Relaxed surfaces of YZr2VO8 (I-42m)

Miller indices refer to the conventional cell with roughly a = 5.1 Å, c = 10.9 Å. A slab's termination, or an adsorbate's site, needn't be the most stable one. Unless it was free, the lattice is the bulk crystal's, which may come from another functional.

A (001) slab with VYO4 beyond the crystal's formula (O20V3Y3Zr4), relaxed in r2SCAN:
30
Lattice="5.0725 0 0 0 5.0725 0 0 0 28.1144" pbc="T T F"
O 1 1 7.707
O 4.072 4.072 7.707
V 0 0 8.618
Y 2.536 2.536 8.691
O 3.993 1.079 9.528
O 1.079 3.993 9.528
O 1.5 1.5 10.432
O 3.572 3.572 10.432
Zr 2.536 0 11.326
Zr 0 2.536 11.326
O 4.051 1.022 12.23
O 1.022 4.051 12.23
O 1.514 1.514 13.11
O 3.558 3.558 13.11
Y 0 0 14.057
V 2.536 2.536 14.057
O 3.558 1.514 15.005
O 1.514 3.558 15.005
O 1.022 1.022 15.885
O 4.051 4.051 15.885
Zr 2.536 0 16.788
Zr 0 2.536 16.788
O 3.572 1.5 17.683
O 1.5 3.572 17.683
O 1.079 1.079 18.587
O 3.993 3.993 18.587
Y 2.536 2.536 19.423
V 0 0 19.497
O 4.072 1 20.407
O 1 4.072 20.407

A (001) slab with V4Zr4O16 beyond the crystal's formula (O32V6Y2Zr8), relaxed in r2SCAN:
48
Lattice="5.0725 0 0 0 10.1449 0 0 0 28.1144" pbc="T T F"
O 4.976 0.144 7.919
V 0.146 0.39 9.463
V 0.051 5.306 9.607
O 1.307 1.575 9.834
O 3.869 4.067 9.872
O 1.284 6.534 10.03
O 3.893 6.569 10.3
O 3.848 1.166 10.367
O 1.212 4.087 10.426
O 1 9.193 10.351
Zr 5.016 2.742 11.336
Zr 2.643 5.271 11.307
Zr 2.34 0.253 11.549
Zr 0.115 7.661 11.508
O 3.845 9.137 12.065
O 0.712 1.138 12.358
O 3.934 4.072 12.409
O 1.223 6.249 12.559
O 1.423 3.526 13.021
O 3.665 6.685 13.001
O 1.352 8.75 13.006
O 3.209 1.457 13.157
V 2.345 7.501 13.915
Y 4.81 0 14.057
Y 5.053 5.072 14.057
V 2.345 2.644 14.2
O 3.209 8.688 14.958
O 1.352 1.395 15.108
O 3.665 3.46 15.114
O 1.423 6.619 15.094
O 1.223 3.896 15.555
O 3.934 6.073 15.706
O 0.712 9.007 15.757
O 3.845 1.008 16.049
Zr 0.115 2.484 16.607
Zr 2.34 9.892 16.566
Zr 2.643 4.874 16.808
Zr 5.016 7.403 16.779
O 1.212 6.057 17.688
O 3.848 8.979 17.748
O 1 0.952 17.763
O 3.893 3.575 17.814
O 1.284 3.611 18.085
O 3.869 6.078 18.243
O 1.307 8.57 18.28
V 0.051 4.839 18.508
V 0.146 9.755 18.651
O 4.976 10.001 20.195

A (001) slab with V2O2 beyond the crystal's formula (O34V6Y4Zr8), relaxed in r2SCAN:
52
Lattice="5.0725 0 0 0 10.1449 0 0 0 28.1144" pbc="T T F"
O 1.665 4.178 7.739
O 4.054 0.721 8.033
Y 2.816 2.496 8.716
V 0.796 4.803 9.052
O 4.399 3.847 9.374
V 4.871 0.293 9.45
O 1.034 6.312 9.839
O 1.21 1.467 9.861
O 0.874 9.116 10.198
O 1.74 3.888 10.351
O 3.567 6.79 10.466
O 3.753 1.475 10.554
Zr 0.152 2.801 11.338
Zr 5.037 7.703 11.388
Zr 2.284 0.212 11.525
Zr 2.577 5.484 11.48
O 4.045 4.214 12.125
O 3.825 9.191 12.091
O 0.729 1.214 12.427
O 1.045 6.346 12.51
O 1.307 8.827 12.924
O 1.427 3.662 12.989
O 3.159 1.409 13.191
O 3.507 6.644 13.16
V 2.209 7.608 13.964
Y 4.773 0 14.057
Y 4.974 5.072 14.057
V 2.209 2.537 14.151
O 3.159 8.736 14.924
O 3.507 3.501 14.954
O 1.427 6.483 15.125
O 1.307 1.318 15.191
O 1.045 3.799 15.604
O 0.729 8.931 15.687
O 3.825 0.954 16.024
O 4.045 5.931 15.989
Zr 2.577 4.661 16.634
Zr 2.284 9.933 16.59
Zr 5.037 2.442 16.727
Zr 0.152 7.344 16.777
O 3.567 3.355 17.649
O 3.753 8.67 17.561
O 1.74 6.257 17.764
O 0.874 1.029 17.916
O 1.034 3.833 18.276
O 1.21 8.678 18.254
O 4.399 6.298 18.74
V 4.871 9.852 18.664
V 0.796 5.341 19.063
Y 2.816 7.649 19.399
O 4.054 9.424 20.081
O 1.665 5.966 20.375

A (001) slab with V2O2 beyond the crystal's formula (O34V6Y4Zr8, net moment 2 μB), relaxed in r2SCAN:
52
Lattice="5.0725 0 0 0 10.1449 0 0 0 28.1144" pbc="T T F"
O 1.775 4.225 7.703
O 4.209 0.791 8.022
Y 2.888 2.575 8.712
V 0.866 4.878 8.991
O 4.521 3.772 9.371
V 4.97 0.38 9.47
O 1.301 1.468 9.887
O 1.011 6.329 9.975
O 0.833 9.147 10.184
O 1.805 3.915 10.318
O 3.815 1.42 10.542
O 3.528 6.782 10.486
Zr 0.168 2.928 11.304
Zr 4.988 7.702 11.38
Zr 2.478 5.537 11.547
Zr 2.239 0.272 11.644
O 3.809 9.236 12
O 4.01 4.247 12.088
O 0.721 1.381 12.53
O 0.947 6.443 12.614
O 1.424 3.81 12.916
O 1.287 8.918 12.902
O 3.123 1.35 13.212
O 3.393 6.647 13.2
V 2.051 7.607 14.037
Y 4.736 0 14.057
V 2.051 2.538 14.078
Y 4.864 5.072 14.057
O 3.393 3.498 14.915
O 3.123 8.795 14.903
O 1.287 1.227 15.213
O 1.424 6.335 15.198
O 0.947 3.701 15.501
O 0.721 8.764 15.585
O 4.01 5.898 16.026
O 3.809 0.909 16.114
Zr 2.239 9.873 16.471
Zr 2.478 4.608 16.567
Zr 4.988 2.442 16.735
Zr 0.168 7.217 16.811
O 3.528 3.363 17.628
O 3.815 8.725 17.572
O 1.805 6.23 17.797
O 0.833 0.998 17.931
O 1.011 3.816 18.139
O 1.301 8.677 18.227
V 4.97 9.765 18.644
O 4.521 6.373 18.744
V 0.866 5.267 19.123
Y 2.888 7.57 19.402
O 4.209 9.354 20.093
O 1.775 5.92 20.412

A (001) slab with V2Zr4O12 beyond the crystal's formula (O44V6Y4Zr12), relaxed in r2SCAN:
66
Lattice="5.0725 0 0 0 10.1449 0 0 0 33.5739" pbc="T T F"
O 5.07 10.069 7.943
V 4.768 0.154 9.476
O 3.498 1.261 9.868
O 3.548 3.911 10.346
O 0.972 1.018 10.413
O 1.362 6.489 10.403
O 4.035 8.892 10.388
Zr 4.688 2.616 11.297
Zr 2.409 5.101 11.405
Zr 0.095 7.491 11.503
Zr 2.583 0.079 11.553
O 0.909 3.928 12.048
O 3.958 6.105 12.261
O 1.127 9.015 12.253
O 4.092 1.04 12.423
O 3.487 3.521 13.029
O 1.661 1.315 13.095
O 1.436 6.47 13.087
O 3.587 8.654 13.079
V 2.552 7.548 14.011
V 2.583 2.417 14.117
Y 5.026 4.981 14.053
Y 0.068 10.086 14.124
O 1.404 3.429 14.904
O 3.582 6.544 14.991
O 1.5 8.496 15.003
O 3.722 1.495 15.084
O 1.184 0.986 15.841
O 4.002 4.008 15.853
O 1.032 5.993 15.884
O 4.082 9.1 15.929
Zr 0.104 2.519 16.688
Zr 2.609 5.12 16.822
Zr 0.073 7.561 16.752
Zr 2.641 0.017 16.886
O 1.546 3.581 17.645
O 3.72 1.551 17.733
O 3.568 6.688 17.69
O 1.465 8.673 17.72
O 1.185 1.041 18.49
O 4.036 4.185 18.571
O 1.046 6.137 18.583
O 3.94 9.252 18.67
V 0.047 0.119 19.457
Y 2.604 2.595 19.45
Y 2.489 7.7 19.521
V 0.016 5.133 19.563
O 4.197 1.221 20.479
O 1.051 4.027 20.495
O 3.972 6.211 20.487
O 0.951 9.16 20.545
O 1.556 1.496 21.151
O 3.664 3.666 21.321
O 1.422 6.576 21.313
O 3.446 8.753 21.526
Zr 0.047 2.457 22.021
Zr 2.631 5.19 22.071
Zr 4.945 7.581 22.169
Zr 2.152 10.065 22.277
O 3.509 1.519 23.161
O 1.499 3.789 23.186
O 3.898 6.193 23.171
O 1.012 8.77 23.228
O 0.962 1.276 23.706
V 2.232 2.382 24.097
O 2.534 2.612 25.631

A (001) slab with V2Zr4O12 beyond the crystal's formula (O44V6Y4Zr12, net moment 2 μB), relaxed in r2SCAN:
66
Lattice="5.0725 0 0 0 10.1449 0 0 0 33.5739" pbc="T T F"
O 5.024 0.025 7.966
V 4.733 0.233 9.504
O 3.459 1.327 9.893
O 3.548 3.955 10.34
O 0.944 1.09 10.424
O 1.354 6.505 10.409
O 4.057 8.944 10.385
Zr 4.655 2.682 11.369
Zr 2.41 5.113 11.408
Zr 0.09 7.531 11.478
Zr 2.528 0.211 11.588
O 0.9 3.984 12.082
O 3.946 6.148 12.24
O 1.183 9.012 12.267
O 4.135 1.019 12.418
O 3.497 3.533 13.037
O 1.698 1.352 13.125
O 1.404 6.531 13.099
O 3.651 8.628 13.111
Y 4.978 4.997 14.024
V 2.539 7.594 13.97
Y 0.13 10.126 14.107
V 2.607 2.449 14.313
O 3.431 6.507 14.95
O 1.407 3.605 14.977
O 1.627 8.579 15.004
O 3.857 1.478 15.124
O 1.341 1.11 15.788
O 3.953 3.957 15.823
O 0.873 6.078 15.914
O 4.139 9.089 15.917
Zr 0.145 2.541 16.685
Zr 2.49 5.104 16.676
Zr 5.026 7.577 16.898
Zr 2.681 10.14 16.889
O 1.603 3.592 17.657
O 3.41 6.603 17.66
O 3.877 1.427 17.786
O 1.417 8.724 17.751
O 1.32 1.059 18.45
O 4.163 4.102 18.57
O 0.895 6.174 18.624
O 3.944 9.076 18.597
V 0.071 0.088 19.261
Y 2.666 2.556 19.466
Y 2.442 7.684 19.55
V 0.002 5.087 19.604
O 4.234 1.184 20.449
O 1.115 4.053 20.463
O 3.941 6.15 20.474
O 0.961 9.148 20.537
O 1.599 1.517 21.155
O 3.719 3.669 21.307
O 1.41 6.533 21.334
O 3.436 8.697 21.491
Zr 5.064 2.326 21.986
Zr 2.626 5.15 22.096
Zr 4.947 7.568 22.166
Zr 2.119 9.999 22.205
O 3.481 1.446 23.149
O 1.521 3.737 23.189
O 3.89 6.176 23.165
O 1.011 8.726 23.233
O 0.923 1.209 23.681
V 2.196 2.304 24.069
O 2.488 2.511 25.608

A (001) slab with V2Zr4O12 beyond the crystal's formula (O44V6Y4Zr12, net moment 2 μB), relaxed in r2SCAN:
66
Lattice="5.0725 0 0 0 10.1449 0 0 0 31.6783" pbc="T T F"
V 5.042 0.022 8.676
O 1.329 1.13 8.889
O 3.706 9.03 8.871
O 1.475 3.828 9.388
O 3.588 6.323 9.371
O 3.98 1.279 9.549
O 1.057 8.877 9.5
Zr 0.325 2.6 10.394
Zr 4.74 7.556 10.37
Zr 2.509 10.124 10.41
Zr 2.534 5.08 10.454
O 0.95 6.187 11.148
O 4.12 3.983 11.166
O 3.966 9.101 11.45
O 1.133 1.083 11.476
O 1.555 3.61 12.116
O 3.515 6.561 12.087
O 1.537 8.7 12.178
O 3.568 1.511 12.255
Y 5.071 5.082 13.035
V 2.53 2.52 13.127
V 2.543 7.664 13.081
Y 0.006 0.016 13.172
O 3.546 3.578 14.034
O 1.494 6.627 13.964
O 1.512 1.555 14.149
O 3.586 8.603 14.095
O 1.014 4.083 14.923
O 4.044 6.085 14.862
O 1.051 9.126 14.938
O 4.059 1.03 15.01
Zr 2.577 5.051 15.813
Zr 5.064 7.596 15.785
Zr 2.527 0.013 15.893
Zr 0.041 2.557 15.865
O 1.523 6.579 16.668
O 3.587 8.627 16.74
O 1.508 1.524 16.816
O 3.55 3.525 16.755
O 4.048 6.053 17.529
O 1.01 4.031 17.644
O 1.05 9.151 17.583
O 4.03 0.981 17.715
Y 2.542 7.593 18.507
Y 2.534 2.527 18.643
V 5.066 5.089 18.551
V 0.007 10.09 18.598
O 1.032 6.097 19.423
O 4.073 9.053 19.501
O 0.979 1.048 19.591
O 4.091 3.999 19.562
O 3.669 6.526 20.202
O 1.43 8.652 20.229
O 3.486 1.422 20.53
O 1.583 3.626 20.512
Zr 5.071 2.529 21.224
Zr 2.204 0.052 21.308
Zr 2.861 5.009 21.285
Zr 5.046 7.63 21.268
O 1.444 6.33 22.13
O 3.593 8.877 22.179
O 1.052 1.286 22.307
O 4.011 3.781 22.291
O 3.865 6.479 22.79
O 1.17 8.724 22.807
V 2.506 7.586 23.003

A (001) slab with V2Zr4O14 beyond the crystal's formula (O46V6Y4Zr12), relaxed in r2SCAN:
68
Lattice="5.0725 0 0 0 10.1449 0 0 0 33.5739" pbc="T T F"
O 0.686 4.408 7.53
V 0.283 4.734 9.035
O 3.68 4.513 9.351
O 1.004 6.215 9.655
O 1.122 3.653 10.261
O 1.474 8.941 10.334
O 3.666 1.414 10.413
O 3.629 6.846 10.595
Zr 2.568 5.209 11.035
Zr 0.284 7.652 11.283
Zr 2.607 0.012 11.362
Zr 4.907 2.511 11.444
O 4.193 9.161 12.129
O 1.053 1.048 12.175
O 3.885 4.141 12.168
O 1.163 6.088 12.269
O 3.621 1.579 13.099
O 1.32 3.443 13.117
O 1.605 8.638 13.063
O 3.684 6.736 13.245
Y 0.052 0.001 14.033
V 2.488 2.567 14.016
Y 0 5.102 14.033
V 2.579 7.637 14.122
O 3.42 3.687 14.935
O 1.619 1.449 14.98
O 1.555 6.547 15.03
O 3.552 8.756 15.028
O 4.124 1.083 15.863
O 0.946 4.026 15.896
O 4.088 6.147 15.9
O 1.055 9.096 15.863
Zr 2.611 0.002 16.725
Zr 2.541 5.072 16.686
Zr 0.075 7.607 16.849
Zr 0.005 2.536 16.888
O 1.552 1.462 17.674
O 3.482 3.582 17.677
O 1.588 6.526 17.71
O 3.592 8.658 17.711
O 4.092 1.062 18.544
O 1.015 8.998 18.546
O 0.884 3.922 18.639
O 4.155 6.159 18.594
Y 2.536 2.507 19.541
Y 2.589 7.608 19.541
V 0.043 10.117 19.452
V 5.024 5.042 19.558
O 1.148 0.873 20.329
O 3.857 4.166 20.457
O 1.085 6.029 20.475
O 4.141 9.116 20.51
O 3.699 1.52 21.305
O 1.349 3.467 21.406
O 3.589 6.561 21.399
O 1.657 8.593 21.445
Zr 2.371 5.098 22.13
Zr 0.071 7.597 22.212
Zr 2.82 10.101 22.291
Zr 0.031 2.399 22.539
O 1.093 0.763 22.979
O 1.13 6.195 23.161
O 4.011 8.813 23.24
O 3.658 3.955 23.313
O 3.54 1.394 23.919
O 1.144 3.095 24.223
V 2.819 2.874 24.539
O 3.222 3.2 26.044

A (001) slab with V2Zr4O14 beyond the crystal's formula (O46V6Y4Zr12, net moment 2 μB), relaxed in r2SCAN:
68
Lattice="5.0725 0 0 0 10.1449 0 0 0 33.5739" pbc="T T F"
O 0.502 4.606 7.562
V 0.176 4.879 9.077
O 3.552 4.734 9.437
O 0.955 6.304 9.726
O 1.04 3.705 10.242
O 1.53 8.998 10.338
O 3.669 1.467 10.413
O 3.587 6.788 10.734
Zr 2.449 5.057 11.178
Zr 0.373 7.702 11.281
Zr 2.645 0.048 11.384
Zr 4.933 2.506 11.46
O 4.215 9.148 12.108
O 1.091 1.094 12.205
O 3.927 4.125 12.217
O 1.172 6.158 12.338
O 1.428 3.572 13.022
O 3.644 1.568 13.106
O 1.635 8.685 13.063
O 3.655 6.727 13.297
Y 0.076 0.01 14.025
V 2.52 2.608 13.977
Y 0.017 5.129 14.06
V 2.577 7.665 14.147
O 1.582 1.561 14.935
O 3.46 3.674 14.946
O 3.595 8.753 15.044
O 1.533 6.606 15.076
O 4.122 1.081 15.842
O 0.978 4.061 15.893
O 4.093 6.144 15.936
O 1.101 9.139 15.853
Zr 2.569 5.07 16.734
Zr 0.032 2.539 16.839
Zr 0.132 7.619 16.815
Zr 2.669 10.135 16.759
O 1.557 1.465 17.638
O 3.514 3.548 17.681
O 1.586 6.527 17.732
O 3.637 8.615 17.721
O 4.069 1.002 18.498
O 1.059 9 18.53
O 0.923 3.934 18.628
O 4.118 6.048 18.639
V 0.041 10.089 19.427
Y 2.553 2.479 19.514
Y 2.612 7.599 19.549
V 5.056 5.001 19.597
O 1.119 0.882 20.277
O 1.108 6.041 20.468
O 4.171 9.069 20.511
O 3.964 4.036 20.552
O 3.708 1.451 21.236
O 1.391 3.484 21.357
O 3.627 6.514 21.369
O 1.679 8.606 21.466
Zr 2.396 5.103 22.114
Zr 0.108 7.561 22.19
Zr 2.909 10.052 22.293
Zr 4.985 2.551 22.396
O 1.051 0.82 22.84
O 1.133 6.142 23.161
O 4.067 8.755 23.236
O 3.576 3.904 23.331
O 3.491 1.305 23.848
O 1.016 2.875 24.137
V 2.712 2.73 24.497
O 3.039 3.002 26.012
